Relaxed structures: Ta2Nb5

One point defect at a time was put into Ta2Nb5: Nb vacancy (next to 5 Nb and 3 Ta); Ta vacancy; Nb-on-Ta antisite. The perfect cell has 28 atoms. Its lattice was held, and the atoms relaxed.

A neutral Nb vacancy (next to 5 Nb and 3 Ta) in Ta2Nb5 (C2/m), 28-atom cell, relaxed in r2SCAN:
27
Lattice="0.5638 4.6781 -5.4519 -0.5638 4.6781 5.4519 9.8908 0 0.0301" pbc="T T T"
Nb 3.16 4.678 -4.481
Ta 6.034 4.678 -3.877
Nb 9 4.678 -3.066
Nb 6.576 2.367 -2.306
Nb 6.576 6.989 -2.306
Ta 9.303 2.281 -1.486
Ta 4.313 4.678 -1.549
Ta 9.303 7.075 -1.486
Nb 2.211 2.45 -0.878
Nb 2.211 6.906 -0.878
Nb 7.213 4.678 -0.832
Nb 0.087 4.678 -0.107
Nb 4.93 2.329 0.011
Nb 4.93 7.027 0.011
Nb 7.663 2.364 0.851
Nb 2.702 4.678 0.851
Nb 7.663 6.993 0.851
Ta 5.502 4.678 1.527
Ta 0.559 2.292 1.554
Ta 0.559 7.064 1.554
Nb 3.345 2.386 2.314
Nb 8.287 4.678 2.304
Nb 3.345 6.97 2.314
Nb 1.064 4.678 3.137
Ta 3.782 4.678 4.001
Nb 6.615 4.678 4.708
Nb -0.543 4.678 5.429

A neutral Nb vacancy (next to 5 Nb and 3 Ta) in Ta2Nb5 (C2/m), 28-atom cell, relaxed in PBEsol:
27
Lattice="0.5597 4.6385 -5.4058 -0.5597 4.6385 5.4058 9.7998 0 0.0279" pbc="T T T"
Nb 3.144 4.638 -4.469
Ta 5.986 4.638 -3.846
Nb 8.9 4.638 -3.043
Nb 6.519 2.35 -2.287
Nb 6.519 6.927 -2.287
Ta 9.223 2.273 -1.476
Ta 4.279 4.638 -1.538
Ta 9.223 7.004 -1.476
Nb 2.189 2.422 -0.861
Nb 2.189 6.855 -0.861
Nb 7.138 4.638 -0.813
Nb 0.072 4.638 -0.088
Nb 4.884 2.309 0.008
Nb 4.884 6.968 0.008
Nb 7.596 2.341 0.836
Nb 2.677 4.638 0.839
Nb 7.596 6.936 0.836
Ta 0.556 2.27 1.544
Ta 5.453 4.638 1.518
Ta 0.556 7.006 1.544
Nb 3.308 2.359 2.291
Nb 8.204 4.638 2.289
Nb 3.308 6.918 2.291
Nb 1.058 4.638 3.107
Ta 3.75 4.638 3.954
Nb 6.549 4.638 4.666
Nb -0.537 4.638 5.381

A neutral Ta vacancy in Ta2Nb5 (C2/m), 28-atom cell, relaxed in r2SCAN (doubtful: the result may have an error that comes from the set-up or the analysis):
27
Lattice="0.5638 4.6781 -5.4519 -0.5638 4.6781 5.4519 9.8908 0 0.0301" pbc="T T T"
Nb 10.426 4.678 -5.386
Nb 3.288 4.678 -4.705
Ta 5.986 4.678 -3.832
Nb 8.798 4.678 -3.092
Nb 6.618 2.298 -2.329
Nb 1.731 4.678 -2.277
Nb 6.618 7.058 -2.329
Ta 9.342 2.382 -1.5
Ta 9.342 6.974 -1.5
Nb 2.191 2.292 -0.786
Nb 7.072 4.678 -0.85
Nb 2.191 7.064 -0.786
Nb 4.919 2.437 -0.033
Nb 0.03 4.678 -0.009
Nb 4.919 6.92 -0.033
Nb 2.766 4.678 0.721
Nb 7.637 2.319 0.826
Nb 7.637 7.037 0.826
Ta 0.56 2.361 1.561
Ta 5.486 4.678 1.631
Ta 0.56 6.996 1.561
Nb 8.303 4.678 2.343
Nb 3.351 2.257 2.356
Nb 3.351 7.1 2.356
Nb 1.094 4.678 3.097
Ta 3.833 4.678 3.933
Nb 6.585 4.678 4.725

A neutral Ta vacancy in Ta2Nb5 (C2/m), 28-atom cell, relaxed in PBEsol (doubtful: the result may have an error that comes from the set-up or the analysis):
27
Lattice="0.5597 4.6385 -5.4058 -0.5597 4.6385 5.4058 9.7998 0 0.0279" pbc="T T T"
Nb 10.338 4.638 -5.348
Nb 3.269 4.638 -4.663
Ta 5.934 4.638 -3.796
Nb 8.72 4.638 -3.07
Nb 6.554 2.285 -2.31
Nb 1.719 4.638 -2.262
Nb 6.554 6.992 -2.31
Ta 9.256 2.36 -1.495
Ta 9.256 6.917 -1.495
Nb 2.177 2.283 -0.774
Nb 7.012 4.638 -0.829
Nb 2.177 6.994 -0.774
Nb 4.878 2.407 -0.03
Nb 0.024 4.638 -0.009
Nb 4.878 6.87 -0.03
Nb 2.737 4.638 0.727
Nb 7.571 2.303 0.812
Nb 7.571 6.974 0.812
Ta 0.556 2.335 1.545
Ta 0.556 6.941 1.545
Ta 5.429 4.638 1.61
Nb 3.31 2.245 2.337
Nb 8.213 4.638 2.316
Nb 3.31 7.032 2.337
Nb 1.083 4.638 3.073
Ta 3.796 4.638 3.894
Nb 6.521 4.638 4.68

A neutral Nb-on-Ta antisite in Ta2Nb5 (C2/m), 28-atom cell, relaxed in r2SCAN (doubtful: the result may have an error that comes from the set-up or the analysis):
28
Lattice="0.5638 4.6781 -5.4519 -0.5638 4.6781 5.4519 9.8908 0 0.0301" pbc="T T T"
Nb 10.448 4.678 -5.418
Nb 3.252 4.678 -4.638
Ta 6.052 4.678 -3.907
Nb 8.832 4.678 -3.104
Nb 6.579 2.328 -2.306
Nb 1.626 4.678 -2.313
Nb 6.579 7.028 -2.306
Ta 9.342 2.343 -1.5
Nb 4.395 4.678 -1.518
Ta 9.342 7.014 -1.5
Nb 2.238 2.325 -0.807
Nb 7.191 4.678 -0.801
Nb 2.238 7.031 -0.807
Nb 4.943 2.346 0.011
Nb 0.002 4.678 -0.001
Nb 4.943 7.01 0.011
Nb 7.64 2.336 0.839
Nb 2.701 4.678 0.823
Nb 7.64 7.02 0.839
Ta 0.547 2.343 1.536
Ta 0.547 7.013 1.536
Ta 5.501 4.678 1.562
Nb 3.328 2.334 2.332
Nb 8.278 4.678 2.345
Nb 3.328 7.023 2.332
Nb 1.063 4.678 3.132
Ta 3.832 4.678 3.937
Nb 6.627 4.678 4.661

A neutral Nb-on-Ta antisite in Ta2Nb5 (C2/m), 28-atom cell, relaxed in PBEsol (doubtful: the result may have an error that comes from the set-up or the analysis):
28
Lattice="0.5597 4.6385 -5.4058 -0.5597 4.6385 5.4058 9.7998 0 0.0279" pbc="T T T"
Nb 10.353 4.638 -5.375
Nb 3.231 4.638 -4.602
Ta 5.997 4.638 -3.869
Nb 8.747 4.638 -3.079
Nb 6.522 2.31 -2.286
Nb 1.617 4.638 -2.294
Nb 6.522 6.967 -2.286
Ta 9.256 2.322 -1.493
Nb 4.356 4.638 -1.509
Ta 9.256 6.955 -1.493
Nb 2.213 2.308 -0.797
Nb 7.117 4.638 -0.79
Nb 2.213 6.969 -0.797
Nb 4.898 2.326 0.01
Nb 0.002 4.638 -0.002
Nb 4.898 6.951 0.01
Nb 7.576 2.317 0.826
Nb 2.683 4.638 0.809
Nb 7.576 6.96 0.826
Ta 0.543 2.322 1.525
Ta 5.45 4.638 1.548
Ta 0.543 6.955 1.525
Nb 3.291 2.314 2.312
Nb 8.196 4.638 2.324
Nb 3.291 6.963 2.312
Nb 1.056 4.638 3.104
Ta 3.796 4.638 3.899
Nb 6.559 4.638 4.626
